Relaxed point defects in TaCa2Cu3O6 (C2/m)

Each is one defect in a periodic cell, named by the atoms that it adds and removes. Nearby atoms may have rearranged, and its site needn't be the most stable one. Unless it was free, the lattice is the bulk crystal's, which may come from another functional.

One O vacancy (Ca10Cu15O29Ta5, charge +2), loosely relaxed in r2SCAN:
59
Lattice="7.8501 0 -5.7211 0 10.1787 0 6.7907 5.0893 5.7238" pbc="T T T"
Ca 7.876 3.401 -5.665
Ca 7.876 6.781 -5.668
O 7.057 1.378 -4.696
O 6.614 5.092 -4.688
O 7.06 8.802 -4.695
Cu 6.928 1.413 -2.883
Cu 3.961 3.68 -2.887
Cu 6.857 5.082 -2.889
Cu 3.963 6.505 -2.886
Cu 6.929 8.764 -2.882
Cu 9.799 3.598 -2.84
Cu 9.792 6.572 -2.845
Cu 8.857 10.184 -2.545
O 3.8 3.643 -1.083
O 7.131 5.089 -1.091
O 12.739 5.089 -1.136
O 3.8 6.541 -1.082
O 6.733 8.728 -1.079
O 12.61 8.671 -1.06
O 10.035 10.177 -1.136
O 6.738 11.629 -1.08
O 12.607 11.698 -1.059
O 9.628 3.599 -1.025
O 9.626 6.579 -1.028
O 4.152 10.181 -1.039
Ca 3.032 1.791 -0.101
Ca 3.033 8.393 -0.102
Ta 11.722 10.182 -0.105
Ca 5.903 3.405 -0.045
Ta 2.945 5.09 0.012
Ta 8.788 5.089 0.004
Ca 5.901 6.777 -0.045
Ta 5.872 10.179 0.03
Ca 11.648 6.845 0.068
Ca 8.792 8.479 0.083
Ca 8.793 11.883 0.092
Ca 11.648 13.52 0.075
O 4.683 5.093 0.996
O 5.032 8.687 1.033
O 10.885 8.751 1.032
O 10.887 11.611 1.034
O 5.034 11.673 1.033
O 2.14 3.598 1.068
O 7.934 3.635 1.097
O 10.49 5.094 1.079
O 7.935 6.545 1.095
O 2.138 6.584 1.064
O 7.538 10.18 1.094
Cu 4.837 5.091 2.779
Cu 10.681 5.091 2.884
Cu 7.79 6.455 2.916
Cu 4.964 8.673 2.856
Cu 7.746 10.178 2.902
Cu 4.951 11.696 2.855
Cu 7.79 13.901 2.916
O 8.033 10.178 4.695
O 7.716 6.501 4.769
O 7.715 13.857 4.768
Ta 6.542 5.09 5.452

One O vacancy (Ca10Cu15O29Ta5, charge +1, atomic moments summing to 0.5 μB), loosely relaxed in r2SCAN:
59
Lattice="7.8501 0 -5.7211 0 10.1787 0 6.7907 5.0893 5.7238" pbc="T T T"
Ca 7.854 3.398 -5.676
Ca 7.853 6.782 -5.684
O 7.002 1.427 -4.703
O 6.597 5.093 -4.683
O 7.005 8.752 -4.703
Cu 7.052 1.375 -2.879
Cu 6.856 5.098 -2.883
Cu 7.053 8.802 -2.878
Cu 9.328 10.184 -2.922
Cu 9.764 3.603 -2.838
Cu 9.75 6.579 -2.841
O 3.764 3.601 -1.058
O 7.121 5.093 -1.08
O 12.83 5.088 -1.115
O 3.768 6.579 -1.055
O 6.738 8.728 -1.082
O 12.577 8.676 -1.059
O 10.022 10.18 -1.147
O 6.74 11.632 -1.082
O 12.573 11.687 -1.06
O 9.625 3.614 -1.023
O 9.623 6.567 -1.025
O 4.131 10.18 -1.014
Ca 5.886 3.397 -0.051
Ta 11.688 10.18 -0.088
Ca 2.988 1.747 0.035
Ta 2.928 5.09 -0.01
Ta 8.777 5.091 0.029
Ca 5.887 6.787 -0.042
Ca 2.987 8.433 0.029
Ca 8.788 8.491 0.02
Ta 5.88 10.18 -0.007
Ca 8.787 11.87 0.024
Ca 11.654 6.83 0.066
Ca 11.655 13.528 0.073
O 4.659 5.091 1.003
O 5.053 8.692 1.038
O 10.857 8.742 1.042
O 10.857 11.613 1.047
O 5.058 11.671 1.038
O 2.102 3.629 1.075
O 7.927 3.622 1.09
O 10.478 5.091 1.096
O 2.098 6.552 1.072
O 7.932 6.56 1.094
O 7.551 10.179 1.074
Cu 4.843 5.09 2.794
Cu 10.63 5.088 2.912
Cu 7.838 6.471 2.923
Cu 4.912 8.702 2.852
Cu 10.693 8.749 2.853
Cu 7.768 10.175 2.878
Cu 10.698 11.604 2.857
Cu 4.909 11.671 2.852
Cu 7.825 13.893 2.917
O 8.016 10.176 4.677
O 7.724 6.511 4.769
O 7.721 13.847 4.764
Ta 6.61 5.09 5.558

One Ca vacancy (Ca9Cu15O30Ta5, charge -2), relaxed in r2SCAN:
59
Lattice="7.8501 0 -5.7211 0 10.1787 0 6.7907 5.0893 5.7238" pbc="T T T"
O 7.017 8.559 -4.703
O 6.964 1.247 -4.602
O 6.462 5.169 -4.582
Cu 9.837 6.569 -2.856
Cu 6.843 8.674 -2.9
Cu 6.781 1.387 -2.828
Cu 9.895 3.633 -2.813
Cu 6.807 5.142 -2.827
Cu 9.768 10.163 -2.839
O 3.814 3.595 -1.053
O 12.934 5.048 -1.079
O 6.679 8.754 -1.088
O 12.373 8.763 -1.14
O 4.115 10.219 -1.063
O 12.537 11.648 -1.063
O 9.635 3.627 -1.022
O 7.127 5.091 -1.047
O 3.852 6.596 -1.045
O 9.68 6.576 -1.049
O 9.928 10.24 -1.032
O 6.67 11.713 -1.025
Ca 8.787 8.51 -0.05
Ca 2.799 1.756 0.015
Ca 5.852 3.421 0.049
Ta 2.924 5.075 -0.015
Ta 8.825 5.118 0.014
Ca 5.883 6.812 -0.021
Ca 11.838 6.846 -0.02
Ca 2.906 8.459 -0.034
Ta 5.813 10.209 -0.021
Ta 11.716 10.163 0.01
Ca 8.755 11.901 0.021
Ca 11.732 13.548 0.027
O 4.709 5.152 1.029
O 7.97 6.622 1.02
O 5.002 8.718 1.015
O 10.825 8.683 1.049
O 7.509 10.181 1.044
O 4.957 11.665 1.043
O 10.788 11.684 1.041
O 2.266 3.673 1.133
O 7.96 3.664 1.084
O 10.525 5.13 1.053
O 2.099 6.558 1.057
O 1.703 10.136 1.076
Cu 4.869 5.079 2.836
Cu 7.852 6.48 2.821
Cu 4.747 8.722 2.806
Cu 7.825 10.225 2.824
Cu 4.793 11.663 2.849
Cu 10.722 5.143 2.856
Cu 10.718 8.697 2.86
Cu 10.716 11.666 2.861
Cu 7.796 13.758 2.896
O 7.675 6.335 4.596
O 8.173 10.254 4.579
O 7.619 13.648 4.698
Ca 6.788 11.714 5.72
Ta 6.789 15.226 5.72

One Cu vacancy (Ca10Cu14O30Ta5, charge -1), loosely relaxed in r2SCAN:
59
Lattice="7.8501 0 -5.7211 0 10.1787 0 6.7907 5.0893 5.7238" pbc="T T T"
Ca 7.846 3.37 -5.687
Ta 7.818 0.06 -5.64
O 7.003 1.47 -4.698
O 6.623 5.123 -4.664
O 7.006 8.676 -4.667
Cu 9.86 3.664 -2.85
Cu 6.846 5.198 -2.861
Cu 3.937 6.565 -2.856
Cu 9.763 6.552 -2.865
Cu 6.849 8.599 -2.863
Cu 9.852 10.169 -2.861
O 3.767 3.614 -1.056
O 9.639 3.622 -1.051
O 7.08 5.122 -1.059
O 9.648 6.56 -1.052
O 6.696 8.672 -1.059
O 4.145 10.176 -1.076
O 10.023 10.181 -1.056
O 12.54 11.653 -1.063
O 12.93 5.064 -1.044
O 3.789 6.564 -1.043
O 12.56 8.712 -1.038
O 6.697 11.649 -1.024
Ta 5.889 10.231 -0.083
Ca 2.926 1.693 0
Ca 5.86 3.374 -0.033
Ta 2.93 5.092 -0.002
Ta 8.776 5.092 -0.005
Ca 11.736 6.784 0.043
Ca 2.926 8.496 0.004
Ca 8.783 8.477 -0.026
Ta 11.715 10.181 0.013
Ca 8.756 11.875 -0.041
Ca 11.715 13.56 0.012
Ca 5.847 6.811 0.07
O 7.932 3.623 1.044
O 2.065 6.559 1.044
O 7.569 10.148 1.047
O 4.988 11.648 1.042
O 2.091 3.618 1.058
O 4.619 5.073 1.075
O 10.474 5.081 1.054
O 7.961 6.573 1.06
O 4.999 8.718 1.06
O 10.852 8.709 1.054
O 1.707 10.182 1.074
O 10.846 11.654 1.054
Cu 7.816 10.109 2.843
Cu 4.793 11.621 2.842
Cu 4.832 5.043 2.883
Cu 7.862 6.549 2.876
Cu 4.844 8.735 2.862
Cu 10.641 8.747 2.855
Cu 7.805 13.835 2.866
Cu 10.64 15.231 2.861
O 7.661 6.563 4.676
O 8.03 10.156 4.65
O 7.647 13.813 4.668
Ca 6.798 11.901 5.652

One Ta vacancy (Ca10Cu15O30Ta4, charge -5), loosely relaxed in r2SCAN:
59
Lattice="7.8501 0 -5.7211 0 10.1787 0 6.7907 5.0893 5.7238" pbc="T T T"
O 6.586 5.088 -4.654
O 6.747 1.972 -4.469
O 6.753 8.216 -4.478
Cu 3.933 0.001 -2.867
Cu 9.911 3.664 -2.868
Cu 6.808 5.092 -2.857
Cu 9.906 6.507 -2.871
Cu 6.707 8.411 -2.757
Cu 10.071 10.179 -2.805
Cu 6.713 1.77 -2.749
O 12.409 5.089 -1.187
O 3.848 3.612 -1.058
O 9.607 3.595 -1.079
O 7.042 5.089 -1.061
O 3.849 6.562 -1.056
O 9.608 6.58 -1.082
O 4.247 10.177 -1.086
O 6.708 8.706 -0.973
O 12.497 8.736 -1.047
O 9.967 10.177 -0.991
O 6.711 11.645 -0.966
O 12.495 11.615 -1.049
Ta 2.931 5.087 -0.068
Ta 8.795 5.089 -0.065
Ca 2.854 1.664 -0.039
Ca 0.002 3.329 -0.002
Ca 5.85 3.383 0.029
Ca 5.851 6.793 0.031
Ca 11.786 6.752 0.033
Ca 2.855 8.514 -0.037
Ca 8.788 8.47 -0.042
Ca 8.788 11.88 -0.034
Ca 11.784 13.6 0.03
Ta 5.844 10.174 0.06
Ta 11.708 10.175 0.063
O 2.145 3.648 1.045
O 7.929 3.618 0.962
O 4.673 5.087 0.984
O 2.144 6.528 1.042
O 7.93 6.559 0.963
O 10.393 5.089 1.079
O 5.033 8.682 1.077
O 10.787 8.701 1.051
O 7.597 10.172 1.056
O 5.032 11.668 1.074
O 10.792 11.651 1.053
O 2.226 10.177 1.18
Cu 7.928 6.865 2.744
Cu 7.931 13.486 2.742
Cu 4.564 5.086 2.797
Cu 10.71 8.656 2.859
Cu 4.74 8.757 2.866
Cu 7.831 10.162 2.853
Cu 4.729 11.6 2.864
Cu 10.716 11.699 2.86
O 7.886 7.054 4.466
O 7.894 13.287 4.463
O 8.053 10.174 4.651
Ca 6.788 11.934 5.721

One Ta vacancy (Ca10Cu15O30Ta4, charge -4, atomic moments summing to 1 μB), relaxed in r2SCAN:
59
Lattice="7.8501 0 -5.7211 0 10.1787 0 6.7907 5.0893 5.7238" pbc="T T T"
O 6.589 5.088 -4.654
O 6.753 1.952 -4.475
O 6.757 8.228 -4.478
Cu 9.91 3.664 -2.87
Cu 6.812 5.097 -2.858
Cu 9.906 6.509 -2.87
Cu 6.712 1.737 -2.762
Cu 6.71 8.438 -2.764
Cu 10.1 10.182 -2.815
O 12.419 5.086 -1.184
O 3.847 3.614 -1.058
O 9.61 3.596 -1.081
O 7.046 5.089 -1.063
O 3.849 6.563 -1.057
O 9.61 6.578 -1.082
O 4.246 10.176 -1.086
O 6.706 8.707 -0.98
O 12.497 8.736 -1.049
O 9.976 10.177 -1.005
O 6.709 11.646 -0.979
O 12.496 11.616 -1.048
Ta 2.93 5.089 -0.073
Ta 8.796 5.088 -0.066
Ca 2.865 1.671 -0.046
Ca 5.852 3.387 0.031
Ca 5.852 6.788 0.034
Ca 11.775 6.758 0.034
Ca 2.864 8.506 -0.041
Ca 8.788 8.476 -0.043
Ca 8.788 11.875 -0.037
Ca 11.774 13.592 0.038
Ta 5.844 10.176 0.06
Ta 11.709 10.175 0.069
O 2.144 3.647 1.044
O 7.93 3.616 0.97
O 4.665 5.086 0.998
O 2.142 6.529 1.044
O 7.933 6.558 0.971
O 10.394 5.088 1.079
O 5.03 8.685 1.077
O 10.79 8.7 1.053
O 7.594 10.173 1.059
O 5.029 11.666 1.077
O 10.792 11.65 1.055
O 2.218 10.178 1.177
Cu 4.536 5.081 2.808
Cu 7.928 6.837 2.753
Cu 7.929 13.519 2.752
Cu 10.719 5.089 2.857
Cu 10.712 8.668 2.86
Cu 4.738 8.756 2.866
Cu 7.827 10.162 2.855
Cu 4.73 11.601 2.866
Cu 10.717 11.688 2.861
O 7.882 7.041 4.468
O 7.887 13.306 4.465
O 8.049 10.175 4.651
Ca 6.791 8.422 5.72
Ca 6.788 11.932 5.722

One interstitial O atom (Ca10Cu15O31Ta5, charge -2), relaxed in r2SCAN:
61
Lattice="7.8501 0 -5.7211 0 10.1787 0 6.7907 5.0893 5.7238" pbc="T T T"
Ta 7.858 10.154 -5.69
O 6.993 1.483 -4.687
O 6.624 5.091 -4.645
O 7.027 8.647 -4.615
Cu 6.823 1.471 -2.887
Cu 9.799 3.633 -2.877
Cu 9.839 6.554 -2.935
Cu 9.864 10.106 -2.854
Cu 6.828 5.19 -2.837
Cu 4.028 6.531 -2.83
Cu 6.833 8.619 -2.812
O 3.729 3.571 -1.101
O 9.635 3.604 -1.063
O 9.657 6.566 -1.137
O 4.165 10.282 -1.145
O 6.731 11.688 -1.081
O 12.971 5.004 -0.986
O 7.065 5.186 -1.033
O 3.869 6.532 -1.022
O 6.649 8.659 -1.004
O 12.543 8.749 -1.021
O 10.003 10.221 -1.043
O 12.568 11.654 -1.045
Ca 2.931 8.486 -0.176
Ca 5.854 3.415 -0.098
Ca 11.741 6.781 -0.112
Ca 8.782 8.485 -0.078
Ta 2.946 5.061 -0.021
Ta 8.788 5.134 -0.027
Ta 5.831 10.202 -0.026
Ta 11.716 10.177 0.002
Ca 8.78 11.901 0.027
Ca 11.724 13.558 -0.003
Ca 2.925 1.685 0.063
Ca 5.838 6.822 0.412
O 2.014 3.617 1.023
O 7.917 3.651 1.017
O 10.526 5.104 0.986
O 2.103 6.592 0.975
O 8.136 6.599 1.046
O 10.842 8.678 1.017
O 4.826 8.914 0.985
O 7.556 10.173 1.015
O 5.048 11.72 1.031
O 4.544 4.902 1.053
O 1.733 10.085 1.077
O 10.868 11.661 1.079
O 5.78 6.944 2.627
Cu 10.699 5.238 2.788
Cu 10.63 8.627 2.816
Cu 4.84 8.693 2.841
Cu 7.77 10.12 2.82
Cu 7.716 13.862 2.828
Cu 4.927 5.142 2.876
Cu 7.745 6.591 2.885
Cu 4.867 11.633 2.851
O 8.011 10.168 4.621
O 7.601 13.771 4.644
O 7.706 6.489 4.757
Ca 6.782 8.447 5.621
Ca 6.8 11.86 5.713

One interstitial O atom (Ca10Cu15O31Ta5, charge -1, atomic moments summing to 1 μB), loosely relaxed in r2SCAN:
61
Lattice="7.8501 0 -5.7211 0 10.1787 0 6.7907 5.0893 5.7238" pbc="T T T"
Ta 7.844 10.148 -5.698
O 7 1.483 -4.692
O 6.622 5.08 -4.649
O 7.015 8.655 -4.63
Cu 6.837 1.468 -2.889
Cu 9.773 3.63 -2.873
Cu 9.802 6.552 -2.923
Cu 9.817 10.129 -2.862
Cu 6.831 5.179 -2.84
Cu 4.023 6.534 -2.836
Cu 6.833 8.63 -2.824
O 3.727 3.565 -1.092
O 9.63 3.599 -1.062
O 9.653 6.557 -1.119
O 10.016 10.205 -1.058
O 4.156 10.275 -1.127
O 12.565 11.631 -1.056
O 6.722 11.68 -1.082
O 12.958 5.034 -0.999
O 7.063 5.177 -1.033
O 3.857 6.536 -1.029
O 6.653 8.658 -1.014
O 12.53 8.742 -1.046
Ca 2.918 8.48 -0.161
Ca 5.848 3.414 -0.08
Ca 11.729 6.779 -0.066
Ca 8.781 8.481 -0.075
Ta 2.945 5.066 -0.02
Ta 8.789 5.113 -0.035
Ta 5.838 10.2 -0.045
Ta 11.711 10.174 0.024
Ca 8.781 11.889 0.016
Ca 11.723 13.556 -0.021
Ca 2.93 1.688 0.098
Ca 5.843 6.819 0.337
O 2.019 3.624 1.032
O 7.92 3.641 1.019
O 10.511 5.087 1.006
O 2.097 6.584 0.989
O 10.842 8.678 1.025
O 4.844 8.883 0.99
O 7.546 10.168 1.018
O 5.06 11.699 1.042
O 4.557 4.948 1.057
O 8.107 6.584 1.056
O 1.711 10.092 1.07
O 10.869 11.663 1.07
O 5.858 7.028 2.639
Cu 10.731 5.187 2.802
Cu 10.662 8.649 2.827
Cu 4.874 8.677 2.829
Cu 7.786 10.177 2.82
Cu 7.725 13.824 2.825
Cu 4.923 5.212 2.874
Cu 7.731 6.58 2.881
Cu 4.896 11.641 2.854
O 8.017 10.175 4.62
O 7.593 13.774 4.637
O 7.718 6.493 4.738
Ca 6.785 8.453 5.634
Ca 6.797 11.858 5.714

One interstitial Ca atom (Ca11Cu15O30Ta5, charge +2), relaxed in r2SCAN:
61
Lattice="7.8501 0 -5.7211 0 10.1787 0 6.7907 5.0893 5.7238" pbc="T T T"
O 7.042 1.468 -4.721
O 6.642 5.091 -4.674
O 7.04 8.712 -4.724
Cu 6.916 1.414 -2.898
Cu 6.938 5.09 -2.881
Cu 6.918 8.769 -2.899
Cu 3.982 10.183 -2.856
Cu 9.806 10.182 -2.893
Cu 9.779 3.649 -2.836
Cu 9.781 6.53 -2.833
O 12.996 5.091 -1.202
O 3.75 3.633 -1.061
O 7.139 5.091 -1.066
O 3.749 6.548 -1.061
O 6.734 8.742 -1.091
O 12.563 8.709 -1.06
O 4.187 10.181 -1.052
O 10.043 10.181 -1.092
O 6.734 11.62 -1.089
O 12.564 11.653 -1.059
O 9.629 3.629 -1.021
O 9.631 6.555 -1.019
Ca 5.865 3.355 -0.178
Ca 5.865 6.827 -0.181
Ca 8.8 8.496 -0.054
Ca 8.799 11.866 -0.053
Ca 2.951 1.695 -0.007
Ta 8.803 5.091 0.044
Ca 11.735 6.798 0.004
Ca 2.952 8.488 -0.006
Ta 0.037 10.18 -0.002
Ta 5.881 10.18 0.02
Ta 11.726 10.181 -0.001
Ca 11.735 13.564 0.002
Ta 2.966 5.091 0.088
O 5.054 8.675 1.037
O 1.709 10.18 1.018
O 5.053 11.684 1.038
O 2.083 3.599 1.076
O 4.725 5.089 1.112
O 10.498 5.093 1.075
O 2.087 6.581 1.078
O 10.855 8.71 1.052
O 7.589 10.181 1.068
O 10.856 11.652 1.052
O 7.9 3.651 1.168
O 7.9 6.534 1.169
Ca 6.745 5.094 2.673
Cu 4.872 8.719 2.849
Cu 10.549 8.688 2.842
Cu 10.547 11.673 2.842
Cu 4.027 5.079 2.944
Cu 8.345 7.373 2.891
Cu 7.956 10.179 2.851
Cu 4.871 11.644 2.85
Cu 8.34 12.991 2.889
O 7.645 6.521 4.501
O 7.649 13.841 4.5
O 8.096 10.18 4.67
Ca 6.809 8.48 5.669
Ca 6.81 11.881 5.669

One interstitial Ca atom (Ca11Cu15O30Ta5, charge +1, atomic moments summing to 0.7 μB), relaxed in r2SCAN:
61
Lattice="7.8501 0 -5.7211 0 10.1787 0 6.7907 5.0893 5.7238" pbc="T T T"
O 7.044 1.485 -4.741
O 6.669 5.071 -4.704
O 7.023 8.7 -4.707
Cu 4.001 0.038 -2.862
Cu 6.899 1.433 -2.922
Cu 6.975 5.052 -2.914
Cu 6.937 8.773 -2.883
Cu 9.758 10.136 -2.885
Cu 9.779 3.667 -2.848
Cu 9.806 6.571 -2.793
O 12.968 5.066 -1.18
O 7.151 5.067 -1.098
O 3.763 6.563 -1.059
O 6.779 8.749 -1.07
O 12.572 8.702 -1.097
O 10.031 10.144 -1.085
O 4.189 10.186 -1.06
O 6.728 11.641 -1.115
O 12.579 11.65 -1.069
O 9.634 3.627 -1.033
O 3.796 3.675 -1.012
O 9.609 6.584 -0.98
Ca 5.877 3.367 -0.154
Ca 5.882 6.818 -0.194
Ca 2.934 1.707 -0.073
Ca 8.807 11.869 -0.081
Ca 0.029 6.792 -0.017
Ca 11.734 6.798 -0.009
Ca 2.954 8.49 -0.022
Ta 0.024 10.17 0.001
Ta 5.895 10.197 0.009
Ta 11.733 10.16 -0.013
Ca 11.729 13.55 0.001
Ta 2.978 5.101 0.091
Ta 8.793 5.089 0.057
Ca 8.802 8.496 0.102
O 5.065 8.681 1.006
O 1.706 10.182 1.015
O 10.86 11.634 1.042
O 5.025 11.687 1.019
O 2.074 3.599 1.06
O 4.75 5.122 1.131
O 10.504 5.09 1.072
O 2.118 6.612 1.12
O 10.933 8.711 1.062
O 7.563 10.268 1.07
O 7.915 3.623 1.171
O 7.843 6.455 1.159
Ca 6.787 5.071 2.689
Cu 4.924 8.706 2.818
Cu 4.898 11.658 2.839
Cu 10.532 11.656 2.837
Cu 4.054 5.101 2.942
Cu 8.222 7.554 2.908
Cu 10.449 8.672 2.858
Cu 7.994 10.156 2.863
Cu 8.212 12.828 2.898
O 7.598 6.447 4.474
O 7.629 13.813 4.511
O 8.117 10.244 4.704
Ca 6.827 8.482 5.598

One interstitial Cu atom (Ca10Cu16O30Ta5, charge +1), loosely relaxed in r2SCAN:
61
Lattice="7.8501 0 -5.7211 0 10.1787 0 6.7907 5.0893 5.7238" pbc="T T T"
Ca 7.839 3.395 -5.681
O 6.63 5.127 -4.674
O 7.036 8.664 -4.671
O 7.041 1.43 -4.642
Cu 8.906 8.314 -3.699
Cu 6.866 5.176 -2.868
Cu 9.882 6.374 -2.852
Cu 6.679 8.688 -2.865
Cu 3.968 10.183 -2.867
Cu 9.877 10.328 -2.853
Cu 6.877 1.438 -2.834
Cu 9.803 3.595 -2.83
Cu 3.999 6.543 -2.825
O 3.744 3.628 -1.06
O 7.101 5.138 -1.065
O 9.705 6.509 -1.053
O 6.613 8.685 -1.053
O 4.178 10.231 -1.07
O 10.019 10.248 -1.05
O 12.505 11.651 -1.075
O 9.622 3.59 -1.027
O 12.931 5.095 -1.043
O 3.809 6.535 -1.023
O 12.552 8.699 -1.017
O 6.728 11.639 -1.029
Ca 2.983 8.489 -0.164
Ca 5.859 3.403 -0.066
Ca 8.777 8.475 -0.149
Ca 2.939 1.709 0.011
Ta 2.931 5.072 0.005
Ta 8.783 5.083 0.01
Ta 5.858 10.186 0.038
Ta 11.703 10.179 0.033
Ca 11.699 13.552 0.015
Ca 5.864 6.79 0.092
Ca 11.71 6.796 0.08
Ca 8.78 11.875 0.079
O 7.9 3.631 1.045
O 2.03 6.619 1.039
O 7.99 6.596 1.044
O 10.806 8.713 1.038
O 5.009 11.686 1.044
O 2.078 3.623 1.082
O 4.605 5.067 1.082
O 10.485 5.064 1.071
O 4.961 8.731 1.071
O 1.718 10.141 1.065
O 7.562 10.12 1.053
O 10.887 11.659 1.092
Cu 10.618 8.726 2.844
Cu 7.819 10.078 2.849
Cu 4.769 11.654 2.839
Cu 7.757 13.855 2.846
Cu 4.809 5.067 2.879
Cu 7.859 6.589 2.856
Cu 4.819 8.731 2.886
O 7.646 6.577 4.669
O 8.036 10.133 4.655
O 7.634 13.808 4.656
Ca 6.759 11.838 5.532
Ta 6.774 5.127 5.649

One interstitial Ta atom (Ca10Cu15O30Ta6, charge +5), loosely relaxed in r2SCAN:
61
Lattice="7.8501 0 -5.7211 0 10.1787 0 6.7907 5.0893 5.7238" pbc="T T T"
Ca 7.798 6.801 -5.528
O 7.048 1.442 -4.719
O 7.025 8.819 -4.62
Cu 6.808 4.968 -2.977
Cu 4.039 0.279 -2.939
Cu 6.988 1.426 -2.909
Cu 4.021 3.565 -2.93
Cu 4.053 6.305 -2.907
Cu 9.728 3.683 -2.782
Cu 9.736 6.401 -2.761
Cu 6.897 8.835 -2.805
Cu 9.281 10.248 -2.693
O 12.004 8.74 -1.794
O 7.116 5.102 -1.171
O 3.733 3.534 -1.109
O 12.832 5.109 -1.129
O 3.863 6.47 -1.115
O 4.211 10.386 -1.121
O 6.835 11.646 -1.083
O 12.574 11.658 -1.067
O 9.573 3.577 -0.977
O 9.54 6.615 -0.986
Ca 2.944 8.499 -0.983
O 6.69 8.72 -0.984
O 1.274 5.253 -0.885
O 9.798 10.251 -0.937
Ca 5.897 3.398 -0.127
Ta 3.065 4.982 -0.087
Ta 11.6 10.243 -0.095
Ta 5.9 10.295 -0.132
Ta 8.727 5.09 0.023
Ca 5.89 6.767 -0.042
Ca 11.646 6.809 -0.022
Ca 11.65 13.579 0.032
Ca 0.138 3.368 0.072
Ca 2.97 1.664 0.226
Ca 8.731 8.466 0.195
Ca 8.747 11.921 0.251
O 13.327 10.014 0.912
O 4.681 5.051 1.003
O 10.476 5.135 1.033
O 4.69 8.656 0.98
O 10.928 8.702 0.969
O 10.913 11.636 1.028
O 2.15 3.725 1.144
O 7.823 3.667 1.083
O 7.866 6.508 1.133
O 5.104 11.656 1.064
O 2.458 6.938 1.269
O 2.159 9.805 1.321
O 7.358 10.094 1.273
Ta 3.234 8.494 2.17
Cu 4.969 5.03 2.777
Cu 5.718 9.244 2.791
Cu 7.416 13.831 2.842
Cu 5.045 11.759 2.874
Cu 7.768 6.454 2.951
Cu 7.792 10.298 3.034
O 7.498 13.718 4.674
O 7.781 6.452 4.795
Ta 6.599 5.063 5.541

One interstitial Ta atom (Ca10Cu15O30Ta6, charge +4, atomic moments summing to 0.8 μB), loosely relaxed in r2SCAN:
61
Lattice="7.8501 0 -5.7211 0 10.1787 0 6.7907 5.0893 5.7238" pbc="T T T"
Ca 8.015 3.345 -5.572
Ca 7.815 6.777 -5.575
O 7.03 1.432 -4.686
O 7.029 8.765 -4.608
Cu 4.115 0.293 -2.982
Cu 6.789 4.992 -2.972
Cu 6.947 1.436 -2.882
Cu 4.129 6.334 -2.911
Cu 9.759 3.682 -2.772
Cu 9.717 6.41 -2.799
Cu 6.88 8.802 -2.799
Cu 9.273 10.316 -2.686
O 11.848 8.779 -1.834
O 7.11 5.126 -1.164
O 4.233 10.425 -1.159
O 3.759 3.566 -1.124
O 12.916 5.105 -1.116
O 3.867 6.494 -1.127
Ca 2.974 8.541 -1.058
O 12.585 11.645 -1.083
O 6.833 11.679 -1.061
O 9.569 3.577 -0.972
O 9.542 6.621 -1.019
O 6.672 8.72 -0.986
O 1.265 5.19 -0.904
O 9.776 10.308 -0.921
Ca 5.896 3.428 -0.099
Ta 3.059 5.002 -0.109
Ta 14.501 5.047 -0.111
Ca 11.672 6.827 -0.101
Ta 5.919 10.307 -0.091
Ta 11.593 10.256 -0.113
Ta 8.739 5.116 0.019
Ca 5.89 6.798 0.005
Ca 11.673 13.588 -0.017
Ca 3.006 1.683 0.202
Ca 8.731 8.483 0.171
Ca 8.737 11.935 0.308
O 4.624 8.732 0.922
O 10.934 8.699 0.943
O 13.321 10.019 0.911
O 4.662 5.105 1.01
O 10.513 5.152 0.994
O 10.936 11.661 1.019
O 7.828 3.705 1.097
O 7.916 6.518 1.137
O 5.106 11.69 1.059
O 2.198 3.731 1.157
O 2.402 6.974 1.226
O 7.384 10.127 1.207
O 2.069 9.852 1.3
Ta 3.201 8.534 2.111
Cu 5.063 5.311 2.773
Cu 10.833 8.669 2.772
Cu 5.052 11.762 2.864
Cu 7.417 13.85 2.852
Cu 7.588 6.614 2.973
Cu 7.586 10.073 3.032
Cu 5.777 8.196 3.15
O 7.517 13.714 4.675
O 7.826 6.415 4.846

O in place of one Ca atom (Ca9Cu15O31Ta5, charge -2), loosely relaxed in r2SCAN:
60
Lattice="7.8501 0 -5.7211 0 10.1787 0 6.7907 5.0893 5.7238" pbc="T T T"
Ca 7.809 6.576 -5.627
O 7.008 8.527 -4.671
O 6.957 1.22 -4.59
O 6.349 5.166 -4.505
Cu 6.794 8.642 -2.883
Cu 9.816 10.126 -2.886
Cu 6.721 1.367 -2.826
Cu 6.707 5.14 -2.758
Cu 9.873 6.519 -2.847
Cu 10.14 3.581 -2.68
O 3.75 3.63 -1.082
O 9.664 6.521 -1.05
O 6.613 8.716 -1.086
O 12.336 8.743 -1.121
O 4.076 10.218 -1.052
O 9.915 10.235 -1.077
O 9.631 3.623 -0.958
O 12.893 5.004 -1.03
O 7.096 5.073 -0.998
O 3.901 6.529 -1.019
O 12.521 11.635 -1.025
O 6.595 11.724 -1.032
O 1.033 4.461 -0.386
Ca 8.77 8.479 -0.154
Ca 2.891 8.414 -0.093
Ca 8.719 11.89 -0.063
Ca 2.765 1.734 -0.004
Ca 5.881 6.812 0.034
Ca 11.822 6.825 0
Ta 11.667 10.149 0.014
Ta 5.77 10.195 -0.022
Ta 14.618 15.188 0.007
Ca 5.802 3.404 0.078
Ta 2.95 5.034 0.089
Ta 8.797 5.101 0.054
Ca 11.707 13.522 0.111
O 7.528 10.137 0.928
O 7.978 6.639 1.032
O 4.965 8.721 1.033
O 10.754 8.656 1.025
O 1.704 10.092 1.041
O 7.92 3.629 1.093
O 10.501 5.133 1.085
O 4.701 5.168 1.08
O 2.121 6.563 1.066
O 4.962 11.626 1.075
O 10.699 11.649 1.051
O 2.642 3.526 1.31
Cu 7.988 10.3 2.639
Cu 7.864 6.457 2.829
Cu 4.673 8.717 2.819
Cu 10.614 8.712 2.831
Cu 4.82 5.018 2.892
Cu 10.675 5.178 2.879
Cu 10.668 11.592 2.878
Cu 4.738 11.683 2.879
Cu 7.752 13.709 2.903
O 8.282 10.643 4.368
O 7.638 6.288 4.59
O 7.569 13.603 4.706
